Relaxed surfaces of Gd2AgSi3 (Fddd)

Miller indices refer to the conventional cell with roughly a = 8.2 Å, b = 14.3 Å, c = 16.3 Å. A slab's termination, or an adsorbate's site, needn't be the most stable one. Unless it was free, the lattice is the bulk crystal's, which may come from another functional.

A (102) slab (16 Ag, 32 Gd and 48 Si atoms), relaxed in r2SCAN+rVV10:
96
Lattice="13.6214 0 0 6.1731 12.1601 0 0 0 25.676" pbc="T T F"
Si 12.906 8.497 7.723
Ag 2.78 2.502 7.797
Si 15.295 4.685 7.767
Si 6.678 7.573 7.806
Ag 11.511 10.516 7.774
Si 17.686 11.585 7.826
Si 10.33 1.414 7.872
Gd 13.245 1.816 7.886
Gd 4.584 5.008 7.904
Si 7.938 5.633 7.894
Gd 9.523 8.007 7.862
Gd 14.586 10.956 7.912
Si 13.267 4.683 8.937
Si 2.062 0.538 9.064
Si 8.332 1.547 9.065
Ag 7.103 3.653 9.105
Gd 10.185 4.142 9.141
Si 12.123 6.765 9.102
Ag 4.624 7.759 9.132
Si 16.945 9.804 9.139
Gd 15.077 7.204 9.209
Gd 6.467 10.272 9.227
Si 9.533 10.765 9.194
Gd 5.175 1.116 9.264
Ag 12.706 2.975 10.647
Si 13.945 12.036 10.631
Gd 10.795 0.382 10.688
Si 13.978 0.889 10.681
Gd 2.173 3.433 10.726
Si 5.21 3.929 10.66
Si 4.04 5.97 10.737
Gd 7.079 6.441 10.705
Ag 10.226 6.968 10.656
Si 8.936 9.041 10.673
Gd 12.068 9.516 10.662
Si 15.221 10.097 10.725
Gd 8.904 11.767 12.038
Ag 5.862 0.135 12.095
Si 4.557 2.176 12.081
Gd 7.732 2.696 12.126
Si 10.806 3.186 12.132
Si 9.529 5.133 12.069
Gd 12.66 5.7 12.106
Si 15.733 6.143 12.068
Ag 14.516 8.237 12.1
Gd 17.643 8.725 12.066
Si 7.074 9.265 12.078
Si 5.881 11.277 12.08
Si 15.143 4.419 13.544
Gd 4.595 4.908 13.55
Si 10.215 1.461 13.608
Gd 13.289 1.904 13.57
Si 2.799 2.471 13.607
Si 7.771 5.428 13.596
Ag 6.466 7.469 13.581
Gd 9.597 7.997 13.638
Si 12.62 8.488 13.597
Si 11.427 10.499 13.599
Gd 14.479 11.04 13.61
Ag 17.605 11.527 13.576
Si 8.288 1.634 14.94
Ag 2.101 0.636 15.02
Gd 5.249 1.163 14.971
Si 7.118 3.676 15.016
Gd 10.155 4.171 14.951
Ag 13.242 4.63 15.029
Si 11.971 6.716 14.995
Gd 15.154 7.222 14.988
Si 4.556 7.729 15.044
Si 16.901 9.667 14.951
Gd 6.432 10.248 15.014
Si 9.564 10.724 15.003
Gd 7.154 6.488 16.413
Gd 12.033 9.493 16.449
Gd 10.871 0.4 16.468
Gd 2.142 3.461 16.536
Si 8.968 8.999 16.482
Si 15.177 9.96 16.538
Ag 13.876 12.005 16.544
Si 13.826 0.839 16.574
Ag 5.225 3.951 16.571
Si 3.996 6.057 16.611
Si 10.266 7.066 16.612
Si 12.682 2.921 16.738
Si 4.39 1.971 17.782
Gd 7.743 2.597 17.773
Gd 12.704 5.788 17.791
Si 15.618 6.189 17.803
Gd 17.536 8.809 17.764
Gd 8.977 11.757 17.814
Si 5.65 0.031 17.87
Si 10.655 2.92 17.909
Ag 9.548 5.102 17.88
Si 14.437 8.179 17.851
Ag 6.99 9.248 17.903
Si 19.216 11.267 17.952

A (001) slab (16 Ag, 32 Gd and 48 Si atoms, net moment 1.3 μB), relaxed in r2SCAN+rVV10 with the first 42 atoms held:
96
Lattice="8.2206 0 0 0 14.2599 0 0 0 31.7926" pbc="T T F"
Gd 3.083 5.32 11.89
Gd 7.194 12.45 11.89
Si 5.106 4.148 13.832
Si 1.059 6.481 13.843
Si 0.995 11.277 13.832
Si 5.17 13.611 13.843
Si 7.193 0.518 13.894
Ag 3.083 0.568 13.9
Ag 7.193 2.928 13.886
Si 3.083 2.979 13.892
Si 1.059 4.146 13.944
Si 3.083 7.648 13.894
Ag 7.193 7.698 13.9
Ag 3.083 10.058 13.886
Si 7.193 10.109 13.892
Si 5.17 11.276 13.944
Si 5.106 6.479 13.955
Si 0.995 13.609 13.955
Gd 3.083 5.307 15.896
Gd 7.19 5.306 15.939
Gd 3.079 12.436 15.939
Gd 7.194 12.437 15.896
Gd 1.031 1.748 15.95
Gd 5.137 1.747 15.993
Gd 1.027 8.877 15.993
Gd 5.141 8.878 15.95
Si 3.115 0.575 17.935
Si 7.161 2.908 17.946
Si 7.225 7.705 17.935
Si 3.051 10.038 17.946
Si 7.161 0.573 18.047
Ag 1.027 4.126 18.003
Si 5.137 4.076 17.998
Si 1.027 6.536 17.995
Ag 5.137 6.486 17.99
Si 3.051 7.703 18.047
Si 1.027 11.205 17.998
Ag 5.137 11.256 18.003
Ag 1.027 13.616 17.99
Si 5.137 13.666 17.995
Si 3.115 2.907 18.058
Si 7.225 10.037 18.058
Gd 7.262 12.401 7.825
Gd 1.118 1.697 7.918
Gd 5.06 1.743 7.856
Gd 3.088 5.231 7.864
Gd 1.13 9.039 7.866
Gd 5.034 9.007 7.917
Gd 3.037 12.381 7.876
Ag 0.963 6.474 9.637
Si 1.055 4.064 9.719
Ag 5.22 4.172 9.725
Si 5.112 6.578 9.685
Si 7.144 7.741 9.724
Ag 5.162 13.632 9.718
Si 7.247 0.569 9.793
Si 3.098 2.918 9.828
Si 7.254 2.884 9.77
Si 3.073 7.713 9.782
Si 7.15 10.058 9.797
Si 5.136 11.23 9.816
Si 1.039 13.671 9.807
Si 3.068 0.581 9.881
Si 3.112 10.044 9.913
Ag 1.015 11.267 9.901
Gd 1.034 1.76 11.806
Gd 5.163 1.755 11.827
Gd 7.202 5.326 11.819
Gd 1.014 8.834 11.831
Gd 5.141 8.852 11.804
Gd 3.107 12.461 11.861
Gd 5.132 1.72 20.037
Gd 7.191 5.305 20.012
Gd 1.032 8.879 20.036
Gd 3.08 12.434 20.016
Gd 1.042 1.707 20.117
Gd 3.081 5.308 20.103
Gd 5.12 8.89 20.117
Gd 7.193 12.434 20.14
Si 0.968 4.148 21.927
Si 5.196 6.456 21.939
Si 5.061 11.288 21.93
Si 1.103 13.574 21.935
Si 3.091 0.457 22.019
Si 3.072 10.145 22.015
Si 1.107 11.282 22.043
Si 5.055 13.58 22.041
Si 7.197 2.994 22.077
Si 5.188 4.156 22.093
Si 0.975 6.446 22.1
Si 7.188 7.607 22.081
Ag 7.184 0.544 22.186
Ag 3.086 2.909 22.185
Ag 3.077 7.695 22.194
Ag 7.199 10.059 22.183
Gd 7.193 5.296 23.779

A (111) slab (16 Ag, 32 Gd and 48 Si atoms, net moment 0.2 μB), relaxed in r2SCAN+rVV10:
96
Lattice="10.881 0 0 -1.5171 13.5366 0 0 0 28.4554" pbc="T T F"
Gd 6.472 4.234 7.929
Gd 8.851 7.665 7.917
Si 3.646 3.7 8.041
Ag 5.91 7.158 8.01
Si 8.351 10.508 8.04
Ag 0.36 13.483 8.31
Si 1.917 2.459 8.972
Si 4.07 5.821 8.975
Si 6.552 9.33 8.996
Si 8.911 12.55 8.987
Gd 9.79 2.046 9.34
Ag 6.633 1.629 9.412
Ag 0.455 8.473 9.439
Gd 3.504 8.943 9.384
Si 2.536 11.977 9.389
Gd 5.818 12.156 9.449
Si 8.953 5.055 9.465
Gd 1.151 5.38 9.461
Si 5.054 0.185 10.689
Si 7.439 3.646 10.665
Si 9.698 7.018 10.66
Si 1.305 10.421 10.727
Gd 4.263 3.331 10.957
Gd 6.649 6.649 10.973
Gd 8.915 10.066 10.968
Gd 0.45 13.427 11.123
Si 1.249 2.935 11.198
Si 3.472 6.293 11.194
Si 5.89 9.732 11.222
Si 8.16 13.045 11.163
Ag 10.46 1.531 12.272
Si 1.985 4.862 12.312
Ag 4.271 8.292 12.302
Si 6.688 11.645 12.323
Gd 7.359 1.152 12.514
Gd 9.662 4.581 12.519
Gd 1.154 7.926 12.547
Gd 3.48 11.339 12.579
Si 6.638 4.221 12.822
Si 0.448 10.978 12.843
Si 4.29 0.735 12.851
Si 8.966 7.499 12.862
Ag 5.056 2.756 13.946
Si 7.354 6.165 13.913
Ag 9.741 9.532 13.959
Si 1.208 12.908 13.967
Gd 1.914 2.39 14.229
Gd 4.282 5.814 14.216
Gd 6.599 9.163 14.239
Gd 8.967 12.587 14.227
Si 9.673 2.069 14.489
Ag 1.14 5.445 14.496
Si 3.527 8.812 14.543
Ag 5.825 12.221 14.509
Si 8.108 0.705 15.604
Si -0.448 3.999 15.613
Si 1.915 7.478 15.594
Si 4.243 10.756 15.633
Gd 5.039 0.288 15.941
Gd 7.401 3.638 15.877
Gd 9.727 7.051 15.909
Gd 1.219 10.395 15.936
Si 4.193 3.332 16.133
Si 8.896 10.115 16.144
Ag 6.61 6.685 16.154
Ag 0.421 13.446 16.184
Si 4.992 5.244 17.233
Gd 10.431 1.55 17.332
Si 2.721 1.932 17.292
Si 7.409 8.684 17.262
Si -1.249 12.042 17.258
Gd 1.966 4.911 17.487
Gd 4.232 8.328 17.483
Gd 6.618 11.646 17.499
Si 9.576 4.556 17.728
Si 7.344 1.255 17.766
Si 1.183 7.959 17.795
Si 3.442 11.33 17.79
Gd 5.063 2.82 19.006
Ag -0.455 6.504 19.016
Gd 9.73 9.597 18.995
Si 1.928 9.922 18.991
Ag 4.248 13.348 19.043
Si 8.345 3 19.067
Gd 7.377 6.034 19.071
Gd 1.091 12.93 19.115
Si 1.97 2.427 19.469
Si 4.329 5.646 19.459
Si 6.811 9.156 19.481
Si 8.964 12.518 19.483
Ag 10.521 1.494 20.145
Si 2.53 4.469 20.415
Ag 4.971 7.819 20.446
Si 7.235 11.277 20.415
Gd 2.03 7.311 20.538
Gd 4.409 10.743 20.527

A (013) slab (24 Ag, 48 Gd and 72 Si atoms), relaxed in r2SCAN+rVV10:
144
Lattice="8.2206 0 0 0 22.9242 0 0 0 29.9527" pbc="T T F"
Si 2.995 6.944 8
Si 1.115 18.406 8
Si 7.226 6.885 8.132
Ag 5.115 8.266 8.098
Si 5.105 18.347 8.132
Ag 7.216 19.729 8.098
Gd 3.092 2.121 8.164
Gd 7.18 2.062 8.167
Si 1.014 8.077 8.246
Gd 5.151 13.524 8.167
Gd 1.018 13.584 8.164
Si 3.097 19.539 8.246
Ag 1.035 10.464 8.867
Si 5.139 10.608 8.935
Ag 3.075 21.926 8.867
Si 7.192 22.071 8.935
Gd 5.082 5.327 9.182
Gd 7.249 16.789 9.182
Si 0.999 0.268 9.291
Gd 1.055 5.271 9.264
Si 3.111 11.731 9.291
Gd 3.056 16.733 9.264
Si 5.163 0.254 9.356
Si 7.168 11.716 9.356
Si 0.998 2.321 10.425
Si 5.163 2.357 10.372
Gd 7.168 8.764 10.449
Si 3.112 13.783 10.425
Si 7.168 13.819 10.372
Gd 5.163 20.226 10.449
Gd 3.099 8.71 10.523
Gd 1.012 20.172 10.523
Si 7.192 3.473 10.719
Si 5.138 14.936 10.719
Ag 3.088 3.526 10.819
Ag 1.022 14.988 10.819
Ag 7.179 5.766 11.512
Ag 5.152 17.228 11.512
Si 3.088 5.79 11.626
Si 1.023 17.252 11.626
Gd 3.083 0.524 11.743
Gd 7.185 0.537 11.721
Gd 1.027 11.986 11.743
Gd 5.146 11.999 11.721
Si 5.098 6.894 11.96
Si 7.233 18.356 11.96
Si 1.063 6.854 12.058
Si 3.047 18.317 12.058
Si 1.057 9.075 12.767
Si 3.053 20.537 12.767
Si 5.101 9.033 12.877
Si 7.23 20.495 12.877
Gd 1.006 3.914 13.092
Gd 5.15 3.899 13.134
Gd 3.104 15.376 13.092
Gd 7.181 15.361 13.134
Si 3.08 10.131 13.262
Ag 7.19 10.172 13.275
Si 1.03 21.593 13.262
Ag 5.141 21.634 13.275
Ag 1.029 0.936 14.086
Si 5.134 0.965 14.133
Ag 3.081 12.398 14.086
Si 7.197 12.427 14.133
Gd 3.087 7.238 14.312
Gd 7.187 7.21 14.322
Gd 1.024 18.7 14.312
Gd 5.144 18.672 14.322
Si 3.117 2.091 14.495
Si 0.993 13.553 14.495
Si 7.158 2.049 14.584
Si 5.173 13.511 14.584
Si 7.158 4.263 15.369
Si 5.173 15.725 15.369
Si 3.117 4.221 15.457
Si 0.993 15.683 15.457
Gd 1.024 10.536 15.641
Gd 5.144 10.564 15.631
Gd 3.087 21.999 15.641
Gd 7.187 22.026 15.631
Si 5.134 5.348 15.819
Si 7.197 16.81 15.819
Ag 1.029 5.376 15.866
Ag 3.081 16.839 15.866
Si 1.03 7.644 16.69
Ag 5.141 7.602 16.678
Si 3.08 19.106 16.69
Ag 7.19 19.064 16.678
Gd 5.15 2.413 16.819
Gd 7.181 13.875 16.819
Gd 1.006 2.398 16.86
Gd 3.104 13.86 16.86
Si 7.23 8.742 17.076
Si 5.101 20.204 17.076
Si 3.053 8.699 17.186
Si 1.057 20.162 17.186
Si 3.047 10.92 17.895
Si 1.063 22.382 17.895
Si 7.233 10.881 17.993
Si 5.098 22.343 17.993
Gd 3.083 5.788 18.209
Gd 7.185 5.775 18.231
Gd 5.146 17.238 18.231
Gd 1.027 17.25 18.209
Si 3.088 0.522 18.327
Si 1.023 11.984 18.327
Ag 7.179 0.546 18.441
Ag 5.152 12.008 18.441
Ag 3.088 2.786 19.134
Ag 1.023 14.248 19.134
Si 7.193 2.839 19.234
Si 5.138 14.301 19.234
Gd 1.012 9.065 19.429
Gd 3.099 20.527 19.429
Si 0.998 3.991 19.527
Gd 5.163 9.01 19.503
Si 3.112 15.453 19.527
Gd 7.168 20.472 19.503
Si 5.163 3.955 19.581
Si 7.168 15.417 19.581
Si 5.163 6.058 20.596
Si 7.168 17.52 20.596
Gd 1.055 1.041 20.688
Si 0.999 6.044 20.661
Gd 3.056 12.503 20.688
Si 3.111 17.506 20.661
Gd 5.082 0.985 20.771
Gd 7.249 12.447 20.771
Si 7.192 7.166 21.018
Si 5.139 18.628 21.018
Ag 3.075 7.31 21.086
Ag 1.035 18.772 21.086
Si 3.097 9.697 21.706
Si 1.013 21.159 21.706
Gd 3.092 4.191 21.788
Gd 7.18 4.25 21.785
Si 5.105 10.889 21.821
Gd 1.018 15.653 21.788
Gd 5.151 15.713 21.785
Si 7.226 22.351 21.821
Ag 7.216 9.508 21.855
Ag 5.115 20.97 21.855
Si 1.115 10.83 21.953
Si 2.995 22.292 21.953

A (001) slab (16 Ag, 32 Gd and 48 Si atoms), relaxed in r2SCAN+rVV10 with the first 48 atoms held:
96
Lattice="8.2206 0 0 0 14.2599 0 0 0 29.8509" pbc="T T F"
Gd 1.031 1.764 11.836
Gd 5.137 1.764 11.793
Gd 3.079 5.336 11.847
Gd 1.027 8.894 11.793
Gd 5.141 8.894 11.836
Gd 7.19 12.466 11.847
Gd 7.194 5.335 11.89
Gd 3.083 12.465 11.89
Si 0.995 4.163 13.832
Si 5.17 6.496 13.843
Si 5.106 11.293 13.832
Si 1.059 13.626 13.843
Si 3.083 0.533 13.894
Ag 7.193 0.584 13.9
Ag 3.083 2.944 13.886
Si 7.193 2.994 13.892
Si 5.17 4.161 13.944
Ag 3.083 7.713 13.9
Si 7.193 7.663 13.894
Si 3.083 10.124 13.892
Ag 7.193 10.073 13.886
Si 1.059 11.291 13.944
Si 0.995 6.494 13.955
Si 5.106 13.624 13.955
Gd 3.079 5.321 15.939
Gd 7.194 5.322 15.896
Gd 3.083 12.452 15.896
Gd 7.19 12.451 15.939
Gd 1.027 1.763 15.993
Gd 5.141 1.763 15.95
Gd 1.031 8.893 15.95
Gd 5.137 8.893 15.993
Si 7.225 0.59 17.935
Si 3.051 2.923 17.946
Si 3.115 7.72 17.935
Si 7.161 10.053 17.946
Si 3.051 0.589 18.047
Si 1.027 4.091 17.998
Ag 5.137 4.141 18.003
Ag 1.027 6.501 17.99
Si 5.137 6.551 17.995
Si 7.161 7.719 18.047
Si 5.137 11.221 17.998
Ag 1.027 11.271 18.003
Ag 5.137 13.631 17.99
Si 1.027 13.681 17.995
Si 7.225 2.922 18.058
Si 3.115 10.052 18.058
Gd 1.026 1.886 7.827
Gd 3.047 5.241 7.842
Gd 7.221 5.244 7.823
Gd 5.137 9.016 7.827
Gd 3.111 12.374 7.823
Gd 7.157 12.371 7.842
Gd 5.137 1.834 7.873
Gd 1.027 8.964 7.873
Si 3.111 0.609 9.679
Si 7.222 7.739 9.679
Si 7.164 0.604 9.751
Si 7.161 2.933 9.805
Si 5.138 4.112 9.775
Ag 5.144 6.527 9.758
Si 1.024 6.574 9.78
Si 3.054 7.734 9.751
Si 3.051 10.063 9.805
Si 1.028 11.242 9.775
Ag 1.034 13.657 9.758
Si 5.135 13.704 9.78
Si 3.114 2.933 9.858
Ag 1.019 4.164 9.875
Si 7.224 10.063 9.858
Ag 5.129 11.294 9.875
Gd 3.081 5.319 20.012
Gd 7.192 12.449 20.012
Gd 1.028 1.751 20.062
Gd 5.138 8.881 20.062
Gd 5.136 1.751 20.152
Gd 7.191 5.321 20.159
Gd 1.026 8.881 20.152
Gd 3.081 12.451 20.159
Si 5.058 4.175 21.93
Si 1.106 6.459 21.929
Si 0.948 11.305 21.93
Si 5.216 13.589 21.929
Si 7.2 0.471 22.013
Si 3.074 3.034 22.011
Si 1.11 4.17 22.027
Si 5.051 6.464 22.03
Si 3.09 7.601 22.013
Si 7.184 10.164 22.011
Si 5.221 11.3 22.027
Si 0.941 13.594 22.03
Ag 3.071 0.571 22.178
Ag 7.202 2.935 22.174
Ag 7.181 7.701 22.178
Ag 3.092 10.065 22.174

A (001) slab (16 Ag, 32 Gd and 48 Si atoms), relaxed in r2SCAN+rVV10:
96
Lattice="8.2206 0 0 0 14.2599 0 0 0 31.8034" pbc="T T F"
Gd 1.149 8.932 7.946
Gd 5.013 9.046 7.927
Gd 3.176 12.28 7.931
Gd 5.104 1.699 8.026
Ag 1.005 4.121 9.59
Ag 5.148 6.421 9.598
Si 7.228 7.692 9.577
Ag 0.978 13.655 9.636
Si 7.126 2.892 9.738
Si 1.022 6.554 9.748
Si 3.064 7.714 9.729
Si 1.019 11.221 9.662
Si 3.094 0.573 9.754
Si 3.102 2.889 9.805
Si 5.117 4.017 9.818
Si 5.128 13.689 9.791
Si 7.117 0.589 9.874
Si 7.261 9.991 9.911
Si 3.069 10.057 9.917
Ag 5.234 11.294 9.856
Gd 3.055 5.312 11.742
Gd 5.118 1.731 11.833
Gd 1.01 1.758 11.759
Gd 7.203 5.304 11.811
Gd 1.03 8.84 11.787
Gd 5.163 8.819 11.791
Gd 7.254 12.444 11.821
Gd 3.057 12.447 11.863
Si 0.991 4.136 13.763
Si 5.166 6.456 13.782
Si 7.193 7.62 13.844
Ag 3.09 7.673 13.842
Si 5.11 11.264 13.773
Si 1.06 13.598 13.81
Si 3.081 0.508 13.869
Ag 7.202 0.557 13.875
Ag 3.064 2.924 13.855
Si 7.188 2.972 13.851
Si 5.16 4.133 13.894
Si 0.999 6.461 13.905
Ag 7.192 10.039 13.85
Si 3.097 10.087 13.887
Si 1.067 11.253 13.894
Si 5.109 13.595 13.921
Gd 3.091 12.415 15.845
Gd 5.134 1.738 15.908
Gd 3.074 5.297 15.901
Gd 7.19 5.295 15.852
Gd 1.036 8.856 15.902
Gd 7.197 12.416 15.895
Gd 1.018 1.739 15.959
Gd 5.141 8.859 15.951
Si 7.221 0.559 17.882
Si 3.043 2.9 17.909
Si 1.013 4.066 17.916
Si 3.112 7.693 17.899
Si 7.171 10.02 17.909
Ag 1.046 11.23 17.948
Si 1.029 13.645 17.934
Ag 5.129 13.596 17.929
Si 3.05 0.556 17.993
Si 7.22 2.89 18.031
Ag 5.138 4.114 17.953
Ag 1.02 6.48 17.961
Si 5.138 6.534 17.959
Si 7.164 7.698 18.021
Si 3.119 10.018 18.04
Si 5.143 11.182 17.952
Gd 1.053 1.707 19.94
Gd 5.076 1.709 19.982
Gd 3.08 5.314 20.016
Gd 7.168 5.335 20.012
Gd 5.128 8.849 19.992
Gd 3.1 12.395 20.044
Gd 7.213 12.423 19.97
Gd 1.055 8.842 20.061
Ag 7.097 2.86 21.945
Si 1.041 4.097 21.887
Si 5.07 4.163 21.891
Si 5.213 13.564 21.93
Si 7.202 0.464 22.012
Si 7.213 10.136 21.986
Si 1.008 11.265 21.998
Si 1.016 13.58 22.049
Si 3.091 2.933 22.141
Si 1.046 6.44 22.076
Si 3.089 7.6 22.056
Si 5.205 11.261 22.064
Ag 3.132 0.499 22.168
Si 5.104 6.462 22.222
Ag 7.184 7.733 22.206
Ag 3.105 10.032 22.214
Gd 7.226 12.455 23.777
Gd 0.933 1.873 23.872
Gd 7.314 5.107 23.876
Gd 2.966 5.221 23.858
